Relaxed structures from a DFT study of Cl on O's site in amorphous In-Ga oxide (In:Ga = 1:2)

They can include metastable forms and reference structures, such as a clean host or a free molecule. Learned potentials proposed many of the starting structures, and made any amorphous part.

A periodic cell (ClGa48In24O107, charge +1), relaxed in r2SCAN:
180
Lattice="13.1128 0 0 0 13.1128 0 0 0 13.1128" pbc="T T T"
Ga 6.141 8.75 0.092
In 11.836 10.565 0.294
O 2.126 11.012 0.297
In 7.007 5.167 0.386
Ga 1.973 6.859 0.366
O 11.38 7.377 0.447
O 10.632 4.318 0.525
O 8.035 3.283 0.623
O 3.328 5.66 0.642
In 12.674 4.064 0.664
O 2.976 2.712 0.939
In 9.354 7.771 0.855
O 7.748 9.09 0.946
Ga 1.471 12.661 0.859
In 11.363 1.016 1.058
O 5.864 0.6 1.166
O 4.714 8.782 1.231
In 4.047 10.888 1.373
Ga 4.222 1.433 1.474
O 10.257 9.802 1.47
O 12.992 2.174 1.645
O 0.962 7.685 1.608
In 8.58 11.042 1.75
Ga 9.334 3.86 1.838
O 3.212 13.009 1.812
Ga 12.322 7.091 2.014
In 3.878 4.335 2.156
O 8.278 5.399 2.155
O 12.659 5.319 2.312
O 5.541 5.814 2.29
O 12.704 10.362 2.33
O 10.875 12.582 2.318
O 10.16 2.337 2.413
O 0.668 12.908 2.535
Ga 4.804 7.589 2.643
O 8.283 12.961 2.582
O 10.222 7.556 2.817
O 5.737 11.319 2.752
Ga 6.5 13.045 2.799
O 4.729 2.563 2.909
In 1.37 9.091 3.041
O 2.799 10.516 3.037
Ga 11.107 9.351 3.117
Ga 0.214 1.565 3.407
O 3.161 7.419 3.416
Ga 12.304 11.901 3.404
O 2.361 4.184 3.587
Ga 0.63 4.762 3.635
Ga 6.888 5.4 3.585
O 12.537 8.175 3.596
In 9.795 0.821 3.821
O 5.975 8.427 3.831
O 8.203 10.248 3.75
In 2.426 12.468 3.798
O 7.129 3.619 4.017
Ga 6.369 10.204 4.072
O 12.848 3.228 4.163
O 1.873 1.362 4.341
Ga 9.65 6.628 4.313
O 12.037 0.518 4.428
O 10.893 10.714 4.377
O 6.051 0.596 4.454
O 10.03 4.828 4.508
Ga 5.764 2.441 4.564
O 7.852 6.612 4.629
Ga 2.634 2.899 4.944
O 0.494 5.957 4.947
O 0.531 11.584 4.914
O 5.461 5.857 5.038
Ga 9.181 11.139 5.013
Ga 11.329 3.611 5.113
Ga 3.064 7.433 5.25
O 1.591 8.631 5.295
O 8.701 12.871 5.291
O 10.059 2.311 5.412
O 4.344 3.243 5.542
Ga 6.311 7.495 5.47
O 3.271 11.801 5.526
O 10.552 7.621 5.588
In 8.468 3.596 5.658
In 12.721 7.705 5.671
O 6.255 10.742 5.87
O 4.556 8.217 6.053
Ga 7.058 0.274 6.244
In 1.789 10.454 6.235
O 6.884 2.185 6.278
Ga 4.389 5.007 6.275
O 2.78 5.926 6.28
In 12.751 12.862 6.324
O 1.729 3.462 6.468
O 12.182 4.271 6.587
Ga 0.936 5.144 6.571
Ga 4.697 11.478 6.63
O 9.158 10.328 6.703
Ga 10.408 8.943 6.857
O 7.211 8.105 6.993
O 12.21 9.309 7.003
O 7.677 4.793 7.105
O 5.244 0.021 7.161
O 0.053 6.543 7.446
O 11.022 12.736 7.536
O 3.441 10.267 7.588
O 13.074 1.298 7.658
Ga 7.421 9.916 7.655
Ga 4.665 8.809 7.779
O 1.018 11.578 7.841
O 7.823 12.514 7.768
Ga 1.322 2.49 8.006
O 4.979 4.827 7.97
In 8.43 6.454 7.998
In 6.417 3.307 8.13
Ga 11.741 4.238 8.332
O 9.764 7.976 8.278
Ga 9.542 11.773 8.35
O 5.785 10.091 8.506
Ga 4.222 0.687 8.638
Ga 11.563 0.937 8.738
O 2.749 1.691 8.656
O 8.191 2.345 8.71
O 10.046 5.003 8.651
O 0.449 3.97 8.875
O 4.37 7.423 8.85
Ga 0.215 7.543 8.907
O 1.363 8.994 8.872
In 12.812 10.338 8.95
O 11.056 2.641 9.061
O 8.452 10.298 9.235
O 10.858 10.619 9.188
Ga 2.468 11.023 9.169
O 5.625 1.684 9.341
Ga 9.405 3.425 9.407
In 7.454 0.536 9.541
Ga 5.4 5.849 9.528
O 3.838 12.219 9.508
O 7.14 6.694 9.661
Ga 10.121 8.999 9.765
O 9.511 13.087 9.802
O 11.934 8.283 9.928
O 6.24 4.185 10.144
O 1.093 6.632 10.255
In 2.952 7.707 10.318
O 12.109 0.243 10.406
O 3.219 9.866 10.563
In 5.141 10.774 10.565
O 1.041 11.289 10.57
O 6.709 12.14 10.81
In 0.717 4.628 10.86
O 4.187 6.088 10.918
O 11.703 5.484 11.074
Ga 5.849 2.742 11.19
O 9.273 3.647 11.215
Ga 7.616 7.447 11.262
O 9.169 8.586 11.303
Ga 10.512 12.85 11.309
O 2.657 3.761 11.382
O 6.519 9.239 11.425
In 8.258 10.613 11.419
Ga 0.426 12.831 11.392
O 7.237 1.517 11.615
Cl 4.343 1.13 11.837
In 12.52 7.365 11.79
Ga 10.19 5.068 11.991
Ga 1.744 9.926 11.985
O 10.351 11.167 11.958
O 0.238 2.998 12.143
Ga 3.93 4.839 12.173
O 2.436 8.173 12.304
O 13.078 9.368 12.261
O 1.688 0.609 12.394
Ga 8.71 2.293 12.376
O 10.132 1.117 12.514
Ga 1.993 2.433 12.504
O 8.805 6.225 12.456
O 6.393 6.969 12.643
O 5.425 3.913 12.747
O 5.113 11.266 12.746
Ga 6.338 12.725 12.676
O 0.635 5.758 12.788
O 7.927 11.862 13.09
O 12.683 12.494 13.069

A periodic cell (ClGa48In24O107, charge +1), relaxed in HSE06:
180
Lattice="13.1128 0 0 0 13.1128 0 0 0 13.1128" pbc="T T T"
Ga 6.159 8.735 0.108
In 11.835 10.56 0.292
O 2.129 11.022 0.28
In 7.009 5.168 0.38
Ga 1.989 6.866 0.353
O 10.635 4.327 0.539
O 11.393 7.396 0.471
O 8.039 3.296 0.59
O 3.323 5.647 0.633
In 12.669 4.067 0.662
O 2.989 2.711 0.928
In 9.367 7.763 0.881
Ga 1.469 12.66 0.857
O 7.758 9.058 0.97
In 11.343 1.017 1.066
O 5.859 0.583 1.164
O 4.732 8.787 1.242
In 4.037 10.886 1.371
Ga 4.225 1.429 1.473
O 10.261 9.813 1.466
O 12.952 2.179 1.649
O 1.003 7.703 1.608
Ga 9.32 3.852 1.823
In 8.571 11.016 1.75
O 3.205 13.015 1.814
Ga 12.379 7.098 1.996
In 3.867 4.331 2.15
O 8.254 5.379 2.15
O 12.703 5.329 2.29
O 5.519 5.818 2.303
O 12.696 10.363 2.337
O 10.877 12.602 2.335
O 10.117 2.321 2.401
O 0.662 12.913 2.532
O 8.278 12.928 2.58
Ga 4.802 7.594 2.658
O 10.185 7.587 2.839
O 5.71 11.32 2.768
Ga 6.5 13.032 2.8
O 4.734 2.571 2.893
In 1.366 9.1 3.049
O 2.768 10.536 3.013
Ga 11.102 9.346 3.112
Ga 0.197 1.57 3.406
O 3.164 7.448 3.433
Ga 12.297 11.903 3.404
O 2.354 4.181 3.578
Ga 0.627 4.761 3.638
Ga 6.874 5.405 3.584
O 12.537 8.166 3.58
In 9.781 0.816 3.813
O 5.967 8.427 3.848
O 8.186 10.259 3.751
In 2.408 12.481 3.785
O 7.115 3.63 4.029
Ga 6.359 10.202 4.076
O 12.828 3.238 4.153
O 1.861 1.373 4.327
Ga 9.642 6.64 4.325
O 12.034 0.526 4.432
O 6.074 0.613 4.447
O 10.879 10.711 4.366
O 10.024 4.844 4.53
Ga 5.757 2.446 4.558
O 7.843 6.611 4.623
Ga 2.623 2.902 4.941
O 0.483 5.96 4.943
O 0.517 11.601 4.929
O 5.466 5.857 5.047
Ga 9.172 11.134 5.013
Ga 11.317 3.621 5.117
Ga 3.063 7.446 5.26
O 1.587 8.65 5.299
O 8.702 12.868 5.283
O 10.04 2.325 5.385
O 4.333 3.247 5.525
Ga 6.31 7.49 5.48
O 3.263 11.805 5.495
In 8.458 3.605 5.647
O 10.563 7.625 5.589
In 12.722 7.708 5.667
O 6.235 10.72 5.872
O 4.555 8.204 6.071
In 1.794 10.476 6.225
Ga 7.071 0.295 6.252
O 6.882 2.198 6.283
Ga 4.387 5.006 6.269
O 2.78 5.922 6.262
In 12.731 12.881 6.312
O 1.719 3.468 6.464
O 12.184 4.266 6.588
Ga 0.934 5.15 6.56
Ga 4.691 11.491 6.592
O 9.15 10.319 6.699
Ga 10.402 8.938 6.858
O 7.225 8.085 6.997
O 12.201 9.295 7.002
O 5.245 0.016 7.145
O 7.722 4.778 7.13
O 0.074 6.552 7.438
O 3.455 10.284 7.569
O 11.04 12.728 7.555
O 13.097 1.28 7.665
Ga 7.426 9.877 7.675
Ga 4.654 8.815 7.787
O 1.031 11.56 7.846
O 7.841 12.552 7.77
Ga 1.331 2.493 8.006
O 5.006 4.832 7.95
In 8.436 6.441 8.025
In 6.427 3.306 8.137
Ga 11.749 4.218 8.33
O 9.75 7.977 8.279
Ga 9.54 11.775 8.359
O 5.799 10.047 8.539
Ga 4.234 0.68 8.631
O 2.774 1.699 8.612
Ga 11.594 0.926 8.748
O 8.184 2.352 8.745
O 10.072 4.999 8.675
O 4.355 7.421 8.849
O 0.442 3.95 8.896
Ga 0.221 7.534 8.911
O 1.353 8.992 8.875
In 12.817 10.33 8.922
O 11.052 2.621 9.032
O 8.457 10.316 9.227
O 10.87 10.601 9.181
Ga 2.474 11.022 9.165
O 5.634 1.673 9.331
Ga 9.42 3.421 9.407
In 7.456 0.534 9.55
Ga 5.395 5.848 9.52
O 3.843 12.215 9.503
O 7.142 6.686 9.673
Ga 10.144 8.986 9.764
O 9.502 13.065 9.821
O 11.937 8.258 9.935
O 6.217 4.178 10.132
O 1.106 6.625 10.249
In 2.956 7.702 10.32
O 12.112 0.246 10.421
O 3.223 9.863 10.548
In 5.139 10.772 10.568
O 1.041 11.282 10.569
O 6.705 12.137 10.819
In 0.723 4.639 10.868
O 4.192 6.09 10.916
O 11.711 5.493 11.11
Ga 5.854 2.74 11.185
O 9.303 3.644 11.214
Ga 7.619 7.458 11.264
O 9.162 8.595 11.279
Ga 10.516 12.848 11.315
O 2.658 3.769 11.38
In 8.263 10.616 11.403
Ga 0.426 12.813 11.402
O 6.528 9.246 11.451
O 7.242 1.525 11.603
Cl 4.343 1.144 11.832
In 12.519 7.364 11.802
Ga 10.191 5.071 12.004
Ga 1.74 9.93 11.976
O 10.346 11.171 11.965
O 0.258 3.026 12.158
Ga 3.938 4.837 12.164
O 2.438 8.18 12.291
O 13.077 9.362 12.27
O 1.672 0.617 12.398
Ga 8.715 2.293 12.358
O 10.13 1.111 12.519
Ga 2.005 2.436 12.496
O 8.822 6.242 12.47
O 6.408 6.964 12.644
O 5.438 3.925 12.734
O 5.081 11.272 12.741
Ga 6.326 12.694 12.686
O 0.637 5.783 12.789
O 7.901 11.812 13.096
O 12.681 12.481 13.072

A periodic cell (ClGa48In24O107, charge -1), relaxed in r2SCAN:
180
Lattice="13.1128 0 0 0 13.1128 0 0 0 13.1128" pbc="T T T"
Ga 6.134 8.825 0.1
O 12.467 12.545 0.055
In 11.885 10.552 0.259
O 2.058 11.079 0.296
Ga 2.059 6.946 0.377
In 7.028 5.176 0.456
O 11.443 7.468 0.481
O 8.075 3.263 0.643
O 10.648 4.392 0.632
In 12.677 4.059 0.7
O 3.351 5.685 0.696
Ga 1.197 12.692 0.704
In 9.367 7.872 0.816
O 7.786 9.243 0.819
O 2.994 2.782 0.943
O 5.802 0.605 1.117
In 11.332 0.945 1.122
O 4.71 8.792 1.245
In 3.976 10.954 1.338
O 10.278 9.836 1.419
Ga 4.161 1.439 1.515
O 1.054 7.822 1.589
O 12.956 2.171 1.672
In 8.72 11.222 1.779
Ga 9.34 3.837 1.898
Ga 12.498 7.09 1.934
O 3.178 13.029 1.857
O 8.257 5.339 2.23
In 3.827 4.354 2.274
O 12.869 5.341 2.292
O 5.55 5.765 2.296
O 12.665 10.326 2.356
O 10.722 12.512 2.404
O 10.16 2.303 2.451
O 0.587 12.891 2.512
Ga 4.797 7.547 2.613
O 5.713 11.32 2.65
O 8.21 13.107 2.583
Ga 6.427 13.056 2.769
O 4.76 2.574 2.896
O 10 7.659 2.851
O 2.818 10.487 3.024
In 1.296 9.178 3.106
Ga 11.033 9.286 3.103
Ga 0.17 1.55 3.429
O 3.189 7.258 3.412
Ga 12.228 11.858 3.436
O 12.466 8.078 3.545
Ga 6.862 5.346 3.626
O 2.357 4.044 3.715
Ga 0.66 4.686 3.714
O 8.178 10.289 3.661
O 6.003 8.358 3.78
In 2.332 12.427 3.77
In 9.743 0.824 3.889
Ga 6.338 10.163 3.929
O 7.108 3.565 4.056
O 12.778 3.211 4.197
Ga 9.607 6.628 4.326
O 11.974 0.503 4.418
O 5.974 0.561 4.433
O 1.776 1.307 4.43
O 10.828 10.619 4.396
O 10.02 4.817 4.487
Ga 5.724 2.393 4.579
O 7.823 6.542 4.695
O 0.422 11.514 4.878
O 5.45 5.797 5.044
O 0.521 5.886 5.011
Ga 9.115 11.055 5.03
Ga 2.565 2.779 5.187
Ga 11.307 3.637 5.194
Ga 3.045 7.386 5.234
O 1.581 8.599 5.249
O 8.643 12.796 5.293
O 10.049 2.309 5.472
Ga 6.289 7.459 5.461
O 3.04 11.733 5.547
O 4.327 3.203 5.572
O 10.509 7.572 5.643
In 12.675 7.59 5.631
In 8.438 3.559 5.682
O 6.129 10.667 5.686
O 4.553 8.161 6.03
Ga 7.032 0.187 6.259
O 6.878 2.111 6.291
Ga 4.377 4.964 6.289
O 2.794 5.907 6.317
In 12.769 12.916 6.311
In 1.529 10.364 6.361
Ga 4.591 11.384 6.399
O 1.631 3.445 6.616
O 12.095 4.392 6.655
Ga 0.95 5.142 6.703
O 9.095 10.238 6.709
Ga 10.499 8.972 6.902
O 12.315 9.207 6.914
O 7.17 7.981 7.038
O 5.29 12.947 7.032
O 7.693 4.731 7.159
O 0.18 6.643 7.489
O 3.419 10.19 7.533
O 10.961 12.76 7.461
O 12.94 1.422 7.59
O 2.957 1.563 7.797
Ga 4.678 8.764 7.752
Ga 7.539 9.675 7.823
O 0.89 11.762 7.775
O 7.866 12.533 7.816
O 5 4.798 7.978
In 8.476 6.389 8.024
In 6.401 3.232 8.137
Ga 1.354 2.293 8.217
O 9.67 8.028 8.275
Ga 9.547 11.788 8.346
Ga 11.769 4.181 8.412
Ga 4.295 0.581 8.454
O 5.852 9.977 8.5
Ga 11.488 0.913 8.72
O 10.071 4.998 8.735
O 8.217 2.349 8.763
Ga 0.176 7.832 8.838
O 0.475 3.991 8.934
O 4.364 7.385 8.851
O 1.206 9.363 8.868
O 10.885 10.492 8.894
Ga 2.537 10.93 9.129
O 5.651 1.567 9.246
O 11.064 2.619 9.19
O 8.496 10.29 9.336
In 12.799 10.891 9.318
O 3.899 12.176 9.431
Ga 9.411 3.433 9.481
Ga 5.423 5.815 9.529
In 7.525 0.528 9.591
O 7.167 6.648 9.703
Ga 10.13 9.008 9.785
O 9.618 13.073 9.842
O 11.853 8.243 9.953
O 6.218 4.122 10.137
O 1.096 6.82 10.194
O 12.235 13.053 10.196
In 3.03 7.675 10.399
Ga 1.091 0.445 10.518
O 3.305 9.818 10.526
In 5.215 10.76 10.495
O 1.312 11.524 10.546
O 6.752 12.126 10.847
In 0.747 4.756 10.867
O 4.271 6.085 10.978
O 11.718 5.508 11.163
Ga 5.877 2.75 11.268
O 9.287 3.666 11.288
Ga 7.608 7.446 11.3
O 9.187 8.552 11.339
Ga 10.734 12.82 11.34
O 2.674 3.827 11.404
O 6.53 9.221 11.401
In 8.297 10.591 11.531
O 7.259 1.525 11.626
Cl 4.321 1.17 11.761
In 12.553 7.424 11.766
O 10.416 11.083 11.834
Ga 1.805 10.051 11.919
Ga 10.207 5.084 12.068
O 0.007 9.486 12.081
O 0.252 3.128 12.156
Ga 3.961 4.841 12.244
O 2.504 8.274 12.334
O 1.593 0.706 12.394
Ga 8.751 2.258 12.405
O 10.2 1.109 12.49
Ga 1.979 2.493 12.527
O 8.821 6.235 12.532
O 6.426 7.005 12.723
O 5.138 11.215 12.734
Ga 6.341 12.699 12.693
O 5.475 3.926 12.774
O 0.692 5.894 12.778
O 8 11.965 13.106

A periodic cell (ClGa48In24O107, charge -1), relaxed in HSE06:
180
Lattice="13.1128 0 0 0 13.1128 0 0 0 13.1128" pbc="T T T"
O 12.415 12.532 0.046
Ga 6.152 8.762 0.125
In 11.828 10.544 0.254
O 2.052 11.097 0.289
In 7.018 5.172 0.441
Ga 2.051 6.946 0.383
O 11.446 7.473 0.495
O 8.067 3.28 0.599
O 10.639 4.386 0.629
In 12.66 4.065 0.712
O 3.339 5.675 0.688
Ga 1.115 12.662 0.661
O 3.011 2.761 0.949
In 9.38 7.816 0.865
O 7.762 9.11 0.943
O 5.852 0.62 1.111
In 11.299 0.953 1.116
O 4.717 8.79 1.245
In 3.977 10.97 1.343
O 10.252 9.83 1.442
Ga 4.206 1.445 1.525
O 1.062 7.806 1.617
O 12.903 2.177 1.679
In 8.594 11.079 1.776
Ga 9.314 3.828 1.869
O 3.312 13.017 1.942
Ga 12.492 7.107 1.956
O 8.242 5.333 2.205
In 3.823 4.357 2.258
O 12.857 5.353 2.288
O 5.539 5.778 2.3
O 12.656 10.342 2.337
O 10.093 2.288 2.432
O 10.774 12.56 2.433
O 0.629 12.908 2.482
Ga 4.794 7.559 2.627
O 8.232 12.987 2.58
O 5.751 11.294 2.654
Ga 6.449 13.04 2.76
O 4.787 2.611 2.882
O 10.058 7.632 2.864
O 2.801 10.497 3.007
In 1.285 9.2 3.091
Ga 11.043 9.306 3.111
Ga 0.176 1.563 3.421
O 3.195 7.273 3.425
Ga 12.258 11.882 3.415
Ga 6.859 5.362 3.618
O 12.487 8.117 3.557
O 2.348 4.075 3.692
Ga 0.65 4.712 3.709
O 8.175 10.242 3.714
O 5.974 8.367 3.812
In 2.359 12.452 3.751
In 9.749 0.798 3.865
Ga 6.337 10.157 3.969
O 7.113 3.589 4.063
O 12.779 3.231 4.184
Ga 9.616 6.626 4.342
O 12.014 0.52 4.429
O 6.021 0.59 4.412
O 1.795 1.334 4.396
O 10.837 10.637 4.395
O 10.015 4.822 4.523
Ga 5.731 2.414 4.566
O 7.825 6.567 4.662
O 0.448 11.533 4.854
O 0.499 5.91 5.006
Ga 9.131 11.064 5.032
O 5.468 5.801 5.054
Ga 2.559 2.812 5.154
Ga 11.309 3.631 5.192
Ga 3.046 7.403 5.237
O 1.588 8.627 5.25
O 8.652 12.803 5.285
O 10.043 2.308 5.434
O 4.32 3.216 5.548
Ga 6.292 7.457 5.472
O 3.089 11.746 5.514
O 10.529 7.573 5.634
In 12.692 7.63 5.646
In 8.446 3.562 5.669
O 6.128 10.651 5.726
O 4.551 8.148 6.058
Ga 7.05 0.221 6.261
O 6.879 2.135 6.291
Ga 4.379 4.969 6.28
O 2.794 5.906 6.291
In 1.594 10.412 6.308
In 12.759 12.906 6.296
Ga 4.607 11.404 6.428
O 1.636 3.461 6.6
O 12.109 4.375 6.654
Ga 0.947 5.156 6.678
O 9.099 10.239 6.706
Ga 10.471 8.95 6.893
O 12.276 9.204 6.947
O 7.187 7.985 7.034
O 5.298 12.972 7.036
O 7.741 4.723 7.169
O 0.199 6.651 7.484
O 3.418 10.207 7.53
O 10.983 12.743 7.489
O 12.973 1.402 7.576
O 0.88 11.749 7.723
O 2.976 1.607 7.849
Ga 4.661 8.766 7.769
Ga 7.51 9.697 7.792
O 7.878 12.562 7.806
O 5.03 4.816 7.957
In 8.473 6.386 8.046
In 6.413 3.243 8.139
Ga 1.36 2.316 8.198
O 9.681 8.007 8.279
Ga 11.777 4.174 8.407
Ga 9.544 11.788 8.365
Ga 4.295 0.588 8.472
O 5.838 9.964 8.523
Ga 11.542 0.91 8.713
O 10.092 4.995 8.745
O 8.206 2.356 8.782
O 4.347 7.39 8.867
Ga 0.184 7.818 8.852
O 1.201 9.356 8.879
O 0.469 3.968 8.957
O 10.878 10.503 8.965
O 11.06 2.603 9.145
Ga 2.54 10.902 9.148
O 5.657 1.577 9.246
In 12.806 10.888 9.243
O 8.48 10.299 9.292
O 3.893 12.166 9.422
Ga 9.424 3.427 9.465
Ga 5.414 5.817 9.528
In 7.514 0.53 9.584
O 7.161 6.65 9.705
Ga 10.155 8.979 9.78
O 9.569 13.034 9.873
O 11.863 8.209 9.968
O 6.201 4.125 10.126
O 1.105 6.803 10.198
O 12.218 13.053 10.197
In 3.022 7.666 10.416
Ga 1.099 0.44 10.511
O 3.305 9.805 10.536
In 5.196 10.764 10.526
O 1.289 11.496 10.529
O 6.732 12.133 10.836
In 0.744 4.748 10.883
O 4.255 6.075 10.97
O 11.727 5.505 11.188
Ga 5.874 2.748 11.252
O 9.31 3.66 11.271
Ga 7.618 7.456 11.293
O 9.167 8.572 11.305
Ga 10.725 12.814 11.335
O 2.662 3.822 11.415
In 8.297 10.619 11.445
O 6.537 9.243 11.456
O 7.256 1.53 11.61
Cl 4.316 1.187 11.757
In 12.555 7.416 11.784
Ga 1.773 10.047 11.93
O 10.382 11.093 11.855
Ga 10.206 5.08 12.066
O 13.1 9.468 12.133
O 0.266 3.144 12.191
Ga 3.953 4.835 12.237
O 2.48 8.274 12.335
O 1.582 0.7 12.408
Ga 8.747 2.262 12.375
O 10.177 1.099 12.489
Ga 1.985 2.483 12.541
O 8.836 6.248 12.529
O 6.424 6.973 12.686
O 5.065 11.277 12.714
Ga 6.327 12.683 12.691
O 5.473 3.934 12.755
O 0.69 5.902 12.781
O 7.93 11.846 13.106

A periodic cell (Ga48In24O108), relaxed in r2SCAN:
180
Lattice="13.1128 0 0 0 13.1128 0 0 0 13.1128" pbc="T T T"
Ga 6.2 8.698 0.131
In 11.876 10.572 0.298
O 2.109 10.985 0.306
Ga 1.995 6.865 0.374
O 10.761 4.193 0.52
In 7.064 5.127 0.483
O 11.412 7.299 0.451
In 12.856 3.952 0.591
O 8.097 3.246 0.651
O 3.383 5.748 0.707
Ga 1.537 12.701 0.815
In 9.402 7.737 0.856
In 11.329 0.984 1.05
O 2.846 2.731 1.008
O 7.804 9.061 0.971
O 5.935 0.57 1.154
Ga 4.286 1.468 1.17
O 4.759 8.79 1.242
In 4.065 10.91 1.341
O 10.304 9.76 1.464
O 12.96 2.11 1.638
O 0.975 7.699 1.595
O 3.263 13.034 1.734
Ga 9.428 3.814 1.83
In 8.645 11.032 1.768
Ga 12.374 7.028 2.007
In 3.932 4.258 2.085
O 8.362 5.335 2.217
O 12.769 5.257 2.24
O 12.735 10.329 2.335
O 10.885 12.515 2.293
O 5.599 5.823 2.351
O 10.182 2.28 2.452
O 0.709 12.884 2.514
Ga 4.824 7.571 2.649
O 8.296 12.934 2.617
O 4.799 2.503 2.829
O 10.24 7.519 2.827
O 5.725 11.318 2.776
Ga 6.5 13.039 2.797
In 1.406 9.086 3.036
O 2.831 10.522 3.023
Ga 11.141 9.307 3.117
Ga 0.224 1.537 3.388
O 3.178 7.45 3.427
Ga 12.339 11.875 3.381
O 2.416 4.185 3.593
Ga 0.672 4.718 3.619
Ga 6.918 5.372 3.638
O 12.566 8.128 3.587
In 2.496 12.496 3.733
O 8.209 10.233 3.759
In 9.808 0.784 3.853
O 5.991 8.415 3.851
O 7.146 3.595 4.083
Ga 6.374 10.197 4.077
O 12.861 3.199 4.168
O 1.872 1.343 4.348
Ga 9.667 6.588 4.319
O 12.036 0.485 4.406
O 10.905 10.673 4.374
O 6.093 0.58 4.481
Ga 5.752 2.417 4.512
O 10.04 4.799 4.582
O 7.873 6.595 4.672
Ga 2.65 2.884 4.922
O 0.482 5.909 4.938
O 0.537 11.564 4.899
Ga 9.199 11.102 5.025
Ga 11.347 3.582 5.143
O 5.49 5.836 5.102
Ga 3.081 7.414 5.259
O 1.603 8.617 5.303
O 8.73 12.836 5.329
O 10.073 2.28 5.454
O 4.361 3.211 5.533
Ga 6.315 7.488 5.49
O 3.289 11.814 5.494
O 10.573 7.598 5.584
In 8.459 3.538 5.739
In 12.741 7.681 5.665
O 6.26 10.724 5.889
O 4.559 8.222 6.059
In 1.816 10.462 6.202
Ga 7.068 0.26 6.264
Ga 4.403 4.966 6.302
O 2.795 5.895 6.273
In 12.753 12.831 6.305
O 6.877 2.151 6.364
O 1.759 3.433 6.468
O 12.206 4.232 6.622
Ga 0.943 5.109 6.564
Ga 4.698 11.478 6.614
O 9.159 10.289 6.716
Ga 10.407 8.9 6.864
O 7.207 8.074 7.028
O 12.206 9.274 7.014
O 5.226 0.002 7.21
O 7.664 4.714 7.211
O 0.085 6.528 7.435
O 11.035 12.684 7.543
O 13.07 1.275 7.634
O 3.454 10.271 7.579
Ga 7.412 9.889 7.683
Ga 4.655 8.783 7.797
O 1.023 11.567 7.816
O 7.815 12.478 7.786
Ga 1.32 2.462 7.996
O 4.956 4.763 8.02
In 8.418 6.413 8.017
In 6.356 3.234 8.261
O 9.763 7.926 8.283
Ga 11.761 4.216 8.375
Ga 9.54 11.733 8.365
O 5.785 10.03 8.558
Ga 4.176 0.635 8.684
Ga 11.574 0.901 8.729
O 2.717 1.668 8.721
O 10.056 4.968 8.675
O 8.134 2.314 8.833
O 4.329 7.35 8.805
O 0.472 3.938 8.88
Ga 0.243 7.528 8.898
O 1.366 8.999 8.861
In 12.814 10.335 8.926
O 11.043 2.6 9.038
O 8.462 10.254 9.246
O 10.861 10.574 9.203
Ga 2.463 10.982 9.174
Ga 9.41 3.392 9.426
O 5.547 1.579 9.489
In 7.425 0.479 9.573
Ga 5.378 5.788 9.58
O 3.807 12.19 9.57
O 7.15 6.567 9.713
Ga 10.144 8.944 9.772
O 9.505 13.05 9.807
O 11.944 8.216 9.927
O 1.143 6.607 10.223
O 6.018 4.059 10.316
In 2.976 7.708 10.328
O 12.114 0.218 10.396
O 3.222 9.84 10.563
In 5.134 10.759 10.612
O 1.025 11.261 10.554
O 6.748 12.073 10.811
In 0.871 4.59 10.851
O 4.329 6.255 11.033
O 11.752 5.393 11.073
O 9.267 3.582 11.236
Ga 5.561 2.566 11.335
O 2.872 3.878 11.319
Ga 7.659 7.349 11.297
O 9.178 8.522 11.302
Ga 10.523 12.812 11.306
In 8.268 10.553 11.437
Ga 0.465 12.847 11.371
O 6.518 9.209 11.469
O 7.105 1.415 11.728
In 12.54 7.298 11.785
Ga 10.255 4.969 12.021
Ga 1.72 9.915 11.988
O 10.368 11.13 11.961
O 0.527 2.933 12.084
Ga 4.053 4.962 12.239
O 13.061 9.332 12.249
O 1.804 0.544 12.306
O 4.297 1.593 12.266
Ga 2.414 2.345 12.33
O 2.426 8.177 12.302
Ga 8.632 2.23 12.37
O 10.081 1.064 12.508
O 8.877 6.148 12.484
O 6.49 6.93 12.715
O 5.081 11.382 12.71
Ga 6.406 12.751 12.673
O 0.699 5.745 12.757
O 5.399 3.988 13.03
O 12.702 12.513 13.043
O 7.944 11.798 13.106
